Relaxed point defects in Cd5Zn7S4Se8 (P1)

Each is one defect in a periodic cell, named by the atoms that it adds and removes. Nearby atoms may have rearranged, and its site needn't be the most stable one. Unless it was free, the lattice is the bulk crystal's, which may come from another functional.

Zn in place of one Se atom (Cd10S8Se15Zn15, charge -2), loosely relaxed in r2SCAN:
48
Lattice="0.0032 7.0691 6.6812 -0.011 -7.0722 6.6846 12.181 0.0123 -0.0072" pbc="T T T"
Zn 8.22 0.034 0.065
Se 3.946 -0.044 2.512
Se 8.28 -0.044 2.521
S 12.123 0.127 2.547
Zn 1.916 1.135 3.247
Zn 4.119 -2.357 3.297
Zn 8.139 -2.33 3.35
Zn 10.208 1.234 3.308
Cd 12.151 -2.302 3.374
Cd 6.086 1.087 3.61
Se 3.961 4.578 5.61
Se 3.953 -2.398 5.749
Se 1.887 1.309 5.663
Se 10.094 -5.797 5.762
Se 8.257 -2.221 5.819
Se 9.941 1.302 5.766
Se 8.204 4.814 5.821
S -0.003 -2.484 5.941
S 12.137 4.648 5.887
S 6.35 -5.848 6.188
S 5.943 0.966 6.158
Zn 1.99 -3.664 6.514
Zn 10.195 -3.501 6.648
Zn 1.955 3.603 6.557
Zn 10.179 3.595 6.632
Cd 12.041 -0.014 6.695
Zn 7.994 0.082 6.73
Cd 6.06 3.436 6.754
Cd 6.131 -3.438 6.872
Cd 3.471 -0.188 7.291
Se 2.13 -3.71 8.989
Se 2.103 3.645 9.015
Se 10.082 -3.539 9.121
Se 10.05 3.462 9.109
Se 8.205 -0.019 9.178
S 12.171 0.153 9.233
S 6.159 3.797 9.302
S 6.248 -3.596 9.408
Zn 2.175 1.212 9.377
Zn 4.227 -2.437 9.664
Zn 4.197 -0.107 9.734
Cd 0.106 -2.314 9.994
Zn 8.1 -2.313 10.021
Zn 10.199 1.133 9.962
Cd 6.033 1.393 10.296
Se 2.055 1.207 12.136
Cd 4.162 -0.008 13.189
Cd 0.074 0.01 13.351

Zn in place of one Se atom (Cd10S8Se15Zn15, charge -4), loosely relaxed in r2SCAN:
48
Lattice="0.0032 7.0691 6.6812 -0.011 -7.0722 6.6846 12.181 0.0123 -0.0072" pbc="T T T"
Cd 0.02 -0.019 0.179
Se 3.897 -0.098 2.357
Se 8.341 -0.069 2.5
S 12.116 0.089 2.714
Cd 6.031 1.11 3.189
Zn 4.091 -2.312 3.3
Zn 2 1.058 3.313
Zn 8.109 -2.346 3.367
Zn 10.208 1.219 3.404
Cd 12.161 -2.34 3.5
Se 3.967 -2.355 5.739
S 6.416 1.199 5.732
Se 2.071 1.254 5.744
Se 10.1 -5.775 5.829
Se 8.283 -2.252 5.833
Se 8.307 4.858 5.789
Se 1.949 -5.727 5.873
Se 10.184 1.273 5.864
Se 3.981 4.52 5.874
S 0.023 4.619 6.035
S 0.004 -2.424 6.08
S 6.296 -5.911 6.154
Zn 8.162 -6.977 6.733
Zn 10.215 -3.494 6.725
Zn 8.189 0.06 6.669
Zn 1.977 3.482 6.74
Zn 10.215 3.59 6.675
Zn 2.025 -3.487 6.75
Cd 6.082 -3.536 6.771
Cd 6.193 3.53 6.794
Cd 0.144 -0.004 6.938
Cd 4.359 0.161 6.953
Se 8.06 -0.042 9.117
Se 2.106 -3.722 9.189
Se 10.096 -3.554 9.198
Zn 3.4 -0.37 9.185
Se 2.057 3.496 9.197
Se 10.031 3.467 9.154
S 6.169 -3.477 9.336
S 6.146 3.775 9.331
S 11.92 0.156 9.425
Cd 5.493 1.175 9.461
Zn 4.17 -2.409 10.023
Zn 8.078 -2.334 9.985
Zn 9.946 1.146 10.029
Cd 0.128 -2.282 10.131
Zn 1.865 1.149 10.054
Cd 4.254 0.059 11.683

Zn in place of one Se atom (Cd10S8Se15Zn15, charge -1, atomic moments summing to 0.5 μB), relaxed in r2SCAN:
48
Lattice="0.0032 7.0691 6.6812 -0.011 -7.0722 6.6846 12.181 0.0123 -0.0072" pbc="T T T"
Zn 8.199 0.043 0.044
Se 8.253 -0.071 2.495
S 12.144 0.135 2.502
Se 3.945 -0.053 2.561
Zn 1.917 1.178 3.21
Zn 8.11 -2.36 3.346
Zn 10.201 1.194 3.274
Zn 4.118 -2.361 3.374
Cd 12.139 -2.287 3.365
Cd 6.106 1.117 3.571
Se 1.775 1.372 5.624
Se 9.932 1.309 5.734
Se 10.084 -5.794 5.753
Se 3.954 -2.262 5.842
Se 8.257 -2.243 5.807
Se 3.974 4.534 5.794
Se 8.199 4.82 5.812
S 0.005 -2.5 5.929
S 12.13 4.681 5.887
S 6.307 -5.863 6.133
S 5.987 1.007 6.131
Zn 2.032 -3.617 6.492
Zn 10.203 -3.505 6.639
Zn 1.89 3.612 6.624
Zn 10.179 3.603 6.611
Cd 11.997 -0.048 6.671
Zn 8.024 0.053 6.69
Cd 6.111 -3.443 6.831
Cd 6.144 3.443 6.845
Cd 3.587 0.16 7.136
Se 2.178 -3.647 8.989
Se 10.076 -3.574 9.11
Se 8.271 -0.065 9.137
Se 10.043 3.475 9.086
Se 2.105 3.597 9.071
S 12.133 0.112 9.211
Zn 2.066 1.145 9.28
S 6.211 -3.548 9.384
S 6.123 3.69 9.391
Zn 4.131 -0.166 9.687
Zn 4.226 -2.525 10.008
Cd 0.091 -2.355 10
Zn 8.113 -2.349 10.024
Zn 10.209 1.174 9.965
Cd 6.164 1.204 10.248
Se 2.128 1.232 12.083
Cd 0.099 0.05 13.294
Cd 4.136 -0.013 13.265

Zn in place of one Se atom (Cd10S8Se15Zn15, charge -3, atomic moments summing to 0.6 μB), loosely relaxed in r2SCAN:
48
Lattice="0.0032 7.0691 6.6812 -0.011 -7.0722 6.6846 12.181 0.0123 -0.0072" pbc="T T T"
Cd 0.028 -0.003 0.163
Se 3.812 -0.168 2.409
Se 8.381 -0.119 2.522
S 12.132 0.075 2.701
Cd 6.014 1.152 2.918
Zn 4.084 -2.357 3.336
Zn 8.104 -2.391 3.345
Zn 1.993 1.032 3.372
Zn 10.217 1.193 3.391
Cd 0.024 -2.373 3.479
S 6.391 1.221 5.585
Se 10.085 -5.777 5.798
Se 3.948 -2.311 5.78
Se 8.274 -2.251 5.808
Se 2.083 1.271 5.794
Se 10.179 1.305 5.839
Se 8.286 4.881 5.785
Se 2.014 -5.779 5.854
Se 3.956 4.642 5.921
S 0.019 4.632 6.032
S 0.007 -2.45 6.053
Zn 8.153 0.105 6.563
Zn 8.179 -6.977 6.742
S 6.184 -5.927 6.726
Zn 2.024 -3.52 6.705
Zn 10.205 -3.492 6.709
Zn 1.968 3.512 6.746
Cd 6.167 3.504 6.723
Zn 10.207 3.614 6.67
Cd 6.087 -3.443 6.771
Cd 0.096 -0.016 6.86
Cd 4.406 0.234 6.932
Se 8.169 -0.038 9.04
Se 10.065 3.468 9.142
Se 2.058 -3.744 9.166
Se 10.028 -3.581 9.174
Se 2.084 3.392 9.202
Zn 3.536 -0.296 9.252
S 6.133 3.737 9.292
S 6.054 -3.326 9.37
S 11.959 0.082 9.375
Cd 5.7 1.128 9.443
Zn 8.033 -2.307 9.997
Zn 10.029 1.164 9.998
Cd 0.05 -2.359 10.135
Zn 1.775 1.072 10.098
Zn 3.986 -2.49 10.159
Cd 4.488 0.196 11.746

Se in place of one Cd atom (Cd19S16Se33Zn28, charge +2), relaxed in r2SCAN:
96
Lattice="12.1739 -7.0583 -0.0055 12.1881 7.0829 -0.0088 -0.0007 7.0675 13.3642" pbc="T T T"
Zn 14.118 -3.462 0.036
Zn 8.183 -0.032 0.005
Cd 16.254 0.008 0.002
Zn 14.014 3.539 0.044
Cd 12.111 -0.017 0.072
Cd 18.406 3.527 0.109
Cd 6.155 3.609 0.11
Cd 12.011 6.972 0.142
Se 10.03 -3.594 2.437
Se 8.248 -0.072 2.44
Se 20.414 -0.049 2.418
Se 10.026 3.476 2.436
Se 14.279 -3.565 2.456
Se 14.257 3.474 2.457
Se 3.925 -0.066 2.571
Se 16.123 -0.053 2.635
S 12.149 0.113 2.62
S 6.098 3.685 2.644
S 18.285 3.68 2.634
S 12.138 7.178 2.654
Zn 8.09 -2.368 3.327
Zn 1.849 1.235 3.323
Zn 10.198 1.182 3.319
Zn 14.103 1.162 3.327
Zn 22.333 1.195 3.318
Zn 16.259 4.57 3.311
Zn 8.094 4.725 3.329
Zn 16.267 -2.398 3.351
Cd 12.131 -2.316 3.439
Cd 18.318 1.225 3.417
Cd 6.211 1.27 3.424
Cd 12.131 4.73 3.46
Se 16.116 4.631 5.743
Se 14.17 8.346 5.741
Se 10.042 1.278 5.769
Se 14.138 1.285 5.767
Se 3.951 4.589 5.79
Se 8.239 4.814 5.781
Se 20.429 4.827 5.766
Se 10.046 8.351 5.771
S 6.204 1.122 5.948
S 12.144 -2.453 5.992
S 18.397 1.146 5.959
S 12.148 4.622 6.003
Zn 8.128 0.035 6.642
Cd 16.253 0.009 6.628
Zn 10.171 3.564 6.647
Zn 22.357 3.576 6.641
Zn 8.134 7.107 6.648
Zn 1.925 3.536 6.658
Zn 14.102 3.546 6.656
Cd 18.331 3.561 6.743
Cd 16.262 7.079 6.693
Cd 12.096 -0.028 6.776
Cd 6.159 3.534 6.781
Cd 12.108 7.051 6.762
Se 10.03 3.469 9.111
Se 14.292 3.471 9.123
Se 8.243 6.997 9.112
Se 20.42 7.016 9.093
Se 10.034 10.537 9.11
Se 14.296 10.552 9.117
S 12.157 0.113 9.336
S 6.085 3.673 9.343
S 18.27 3.694 9.307
Se 3.964 7.017 9.289
Se 16.125 7.018 9.312
S 12.16 7.193 9.315
Zn 14.13 1.166 9.919
Zn 4.076 4.674 9.935
Zn 10.169 1.167 9.968
Zn 8.089 4.699 9.975
Zn 16.261 4.664 9.993
Zn 20.267 4.718 9.969
Zn 10.183 8.237 9.971
Cd 6.15 8.309 10.004
Zn 14.113 8.259 9.99
Cd 12.152 4.742 10.074
Cd 18.324 8.299 10.071
Cd 12.153 11.799 10.067
Se 10.055 1.285 12.435
Se 16.115 4.603 12.444
Se 8.262 4.791 12.439
Se 20.42 4.829 12.433
Se 10.015 8.336 12.436
Se 14.17 8.396 12.439
Se 14.151 1.227 12.484
Se 3.911 4.651 12.49
S 12.17 4.607 12.644
S 6.209 8.169 12.649
S 18.391 8.216 12.623
S 12.119 11.67 12.638
Zn 10.201 3.565 13.349
Zn 20.315 7.127 13.327
Zn 10.151 10.618 13.343
Se 4.087 7.097 13.352

Se in place of one Zn atom (Cd20S16Se33Zn27, charge +2), relaxed in r2SCAN:
96
Lattice="12.1739 -7.0583 -0.0055 12.1881 7.0829 -0.0088 -0.0007 7.0675 13.3642" pbc="T T T"
Cd 16.289 0.082 0.013
Cd 4.214 -0.072 0.056
Cd 12.101 0.058 0.108
Cd 18.347 3.536 0.074
Cd 12.052 6.999 0.136
Cd 6.334 3.459 0.157
Se 10.052 -3.613 2.436
Se 8.269 -0.075 2.428
Se 20.449 -0.056 2.42
Se 10.066 3.471 2.426
Se 14.32 3.47 2.427
Se 14.343 -3.613 2.586
Se 16.162 -0.038 2.628
S 12.179 0.115 2.636
S 18.309 3.68 2.621
Se 3.993 -0.08 2.659
S 6.151 3.657 2.665
S 12.183 7.169 2.653
Zn 8.101 -2.367 3.318
Zn 10.198 1.176 3.315
Zn 14.139 1.191 3.323
Zn 22.378 1.171 3.321
Zn 16.298 4.63 3.329
Zn 8.141 4.716 3.326
Zn 16.388 -2.344 3.367
Zn 1.965 1.063 3.377
Cd 18.365 1.247 3.417
Cd 12.19 4.706 3.428
Cd 12.1 -2.295 3.454
Cd 6.189 1.208 3.454
Se 10.066 1.272 5.762
Se 14.164 1.265 5.766
Se 3.966 4.587 5.786
Se 16.15 4.597 5.77
Se 8.27 4.813 5.773
Se 20.453 4.82 5.761
Se 10.066 8.35 5.767
Se 14.182 8.353 5.78
S 12.163 -2.453 5.987
S 6.246 1.113 5.984
S 18.425 1.125 5.957
S 12.168 4.615 5.982
Zn 14.123 3.535 6.617
Zn 10.191 3.558 6.63
Zn 22.374 3.573 6.643
Zn 8.167 0.021 6.654
Cd 16.281 0.007 6.667
Zn 1.939 3.539 6.673
Cd 18.366 3.537 6.741
Zn 8.167 7.1 6.654
Cd 16.293 7.061 6.668
Cd 12.112 -0.027 6.778
Cd 6.191 3.526 6.766
Cd 12.116 7.043 6.752
Se 10.032 3.455 9.095
Se 14.294 3.496 9.094
Se 8.269 6.992 9.106
Se 20.449 7.005 9.099
Se 10.066 10.542 9.105
Se 14.324 10.552 9.107
S 12.175 0.111 9.335
S 6.113 3.677 9.314
S 18.309 3.677 9.303
Se 3.978 7.007 9.322
Se 16.156 7.026 9.314
S 12.175 7.207 9.3
Zn 14.14 1.198 9.865
Zn 16.295 4.663 9.864
Zn 10.19 1.161 9.966
Zn 4.108 4.642 9.999
Zn 8.102 4.699 9.977
Zn 20.3 4.712 9.964
Cd 12.135 4.761 9.96
Zn 10.195 8.243 9.967
Zn 14.138 8.263 9.974
Cd 6.181 8.291 10.057
Cd 18.36 8.317 10.058
Cd 12.19 11.79 10.075
Se 14.199 1.243 12.428
Se 10.06 1.26 12.43
Se 3.942 4.591 12.445
Se 16.267 4.602 12.407
Se 8.248 4.808 12.439
Se 20.455 4.831 12.429
Se 14.17 8.344 12.425
Se 10.05 8.363 12.425
S 12.034 4.661 12.58
S 6.265 8.179 12.613
S 18.434 8.196 12.609
S 12.184 11.689 12.639
Se 14.138 3.562 13.336
Zn 8.178 7.089 13.343
Zn 20.337 7.107 13.338
Zn 10.21 10.64 13.335
Zn 14.122 10.607 13.345
Zn 10.092 3.51 13.355

One Zn vacancy (Cd20S16Se32Zn27, charge -2), relaxed in r2SCAN:
95
Lattice="12.1739 -7.0583 -0.0055 12.1881 7.0829 -0.0088 -0.0007 7.0675 13.3642" pbc="T T T"
Cd 4.111 0.008 0.005
Zn 14.113 -3.548 0.062
Cd 12.147 -0.033 0.101
Cd 16.279 -0.02 0.105
Cd 18.362 3.52 0.072
Cd 12.145 7.048 0.075
Cd 6.167 3.55 0.174
Se 10.079 -3.575 2.431
Se 14.433 -3.559 2.434
Se 8.249 -0.061 2.418
Se 20.434 -0.047 2.423
Se 10.11 3.473 2.419
Se 14.325 3.507 2.412
Se 3.978 -0.043 2.637
S 12.2 0.111 2.639
S 6.116 3.729 2.645
S 18.32 3.673 2.621
S 12.179 7.177 2.619
Se 16.126 -0.169 2.674
Zn 14.233 1.173 3.246
Zn 8.09 4.654 3.245
Zn 8.117 -2.363 3.287
Zn 10.212 1.154 3.261
Cd 18.226 1.183 3.348
Zn 22.378 1.189 3.258
Zn 1.935 1.268 3.254
Zn 16.311 4.677 3.285
Cd 12.319 -2.383 3.363
Cd 6.161 1.351 3.366
Cd 12.212 4.744 3.411
Se 3.951 4.575 5.594
Se 10.072 1.276 5.738
Se 14.191 1.288 5.73
Se 16.151 4.61 5.742
Se 8.262 4.793 5.745
Se 20.447 4.828 5.75
Se 10.06 8.349 5.738
Se 14.162 8.373 5.729
S 6.248 1.14 5.936
S 18.402 1.124 5.926
S 12.189 -2.467 5.956
S 12.174 4.619 5.974
Cd 16.269 -0.123 6.595
Zn 8.15 0.053 6.625
Zn 14.135 3.532 6.639
Zn 2.051 3.588 6.641
Zn 10.185 3.567 6.626
Zn 22.397 3.588 6.599
Zn 8.141 7.087 6.599
Cd 16.279 7.101 6.604
Cd 12.15 -0.039 6.715
Cd 18.354 3.523 6.731
Cd 6.062 3.59 6.706
Cd 12.138 7.059 6.74
Se 10.063 3.475 9.102
Se 14.323 3.488 9.096
Se 8.262 7.004 9.084
Se 20.444 7.019 9.087
Se 10.068 10.545 9.087
Se 14.326 10.554 9.113
S 12.171 0.118 9.284
S 6.126 3.67 9.298
S 18.303 3.692 9.287
Se 3.975 7.01 9.274
Se 16.147 7.022 9.26
S 12.179 7.187 9.299
Zn 10.198 1.17 9.98
Zn 14.141 1.187 9.971
Zn 4.12 4.658 9.994
Zn 8.107 4.702 9.981
Zn 16.294 4.677 10.016
Zn 20.296 4.715 9.979
Zn 10.2 8.24 9.972
Zn 14.145 8.264 9.988
Cd 12.195 4.739 10.087
Cd 6.154 8.301 10.067
Cd 18.329 8.309 10.066
Cd 12.199 11.812 10.072
Se 10.055 1.279 12.439
Se 14.17 1.277 12.413
Se 3.974 4.6 12.445
Se 16.135 4.599 12.438
Se 8.26 4.811 12.446
Se 20.443 4.816 12.433
Se 10.08 8.342 12.433
Se 14.194 8.34 12.43
S 12.173 4.615 12.637
S 6.246 8.213 12.611
S 18.411 8.183 12.61
S 12.182 11.685 12.634
Zn 10.203 3.573 13.336
Zn 8.15 7.119 13.326
Zn 20.329 7.108 13.337
Zn 10.204 10.638 13.326
Zn 14.142 10.605 13.325
